Relaxed structures from a DFT study of gaseous CoCl2(AsH3); name: (arsine)dichlorocobalt

They can include metastable forms and fragments. An ion may have rearranged or come apart. Learned potentials proposed many of the starting structures.

The neutral form of CoCl2(AsH3) (1 As, 2 Cl, 1 Co and 3 H atoms, quartet), relaxed in ωB97X-D3(BJ):
7
pbc="F F F"
Co -1.486 0.192 0.586
Cl -2.141 -1.766 1.168
Cl -1.627 2.325 0.342
As 0.812 -0.149 -0.324
H 1.929 0.57 0.372
H 1.075 0.337 -1.718
H 1.437 -1.509 -0.426

The cation of CoCl2(AsH3) (1 As, 2 Cl, 1 Co and 3 H atoms, charge +1, quintet), relaxed in ωB97X-D3(BJ):
7
pbc="F F F"
Co -1.504 0.198 0.217
Cl -2.306 0.27 -1.662
Cl -1.803 -0.002 2.23
As 0.944 -0.056 -0.128
H 1.804 0.371 1.014
H 1.501 0.687 -1.296
H 1.364 -1.467 -0.375

The anion of CoCl2(AsH3) (1 As, 2 Cl, 1 Co and 3 H atoms, charge -1, triplet), relaxed in ωB97X-D3(BJ):
7
pbc="F F F"
Co -1.416 0.145 0.564
Cl -2.239 -1.811 1.298
Cl -1.622 2.381 0.254
As 0.751 -0.151 -0.306
H 1.938 0.491 0.393
H 1.116 0.415 -1.666
H 1.472 -1.471 -0.537

The neutral form of CoCl(AsH3) (1 As, 1 Cl, 1 Co and 3 H atoms, triplet), relaxed in ωB97X-D3(BJ):
6
pbc="F F F"
Co -0.118 -0.331 -1.537
Cl -0.158 -1.347 -3.419
As 0.03 0.281 0.699
H -1.161 0.867 1.408
H 1.041 1.305 1.14
H 0.366 -0.776 1.71

The cation of CoCl(AsH3) (1 As, 1 Cl, 1 Co and 3 H atoms, charge +1, quartet), relaxed in ωB97X-D3(BJ):
6
pbc="F F F"
Co -1.429 -0.482 -0.602
Cl -3.249 -1.094 -1.363
As 0.747 0.251 0.314
H 0.727 1.552 1.046
H 1.374 -0.679 1.299
H 1.83 0.452 -0.694

The anion of CoCl(AsH3) (1 As, 1 Cl, 1 Co and 3 H atoms, charge -1, doublet), relaxed in ωB97X-D3(BJ):
6
pbc="F F F"
Co 0.259 -0.433 -1.411
Cl 0.623 -1.066 -3.45
As -0.109 0.188 0.608
H -1.364 0.959 1.054
H 0.813 1.133 1.4
H -0.222 -0.781 1.798
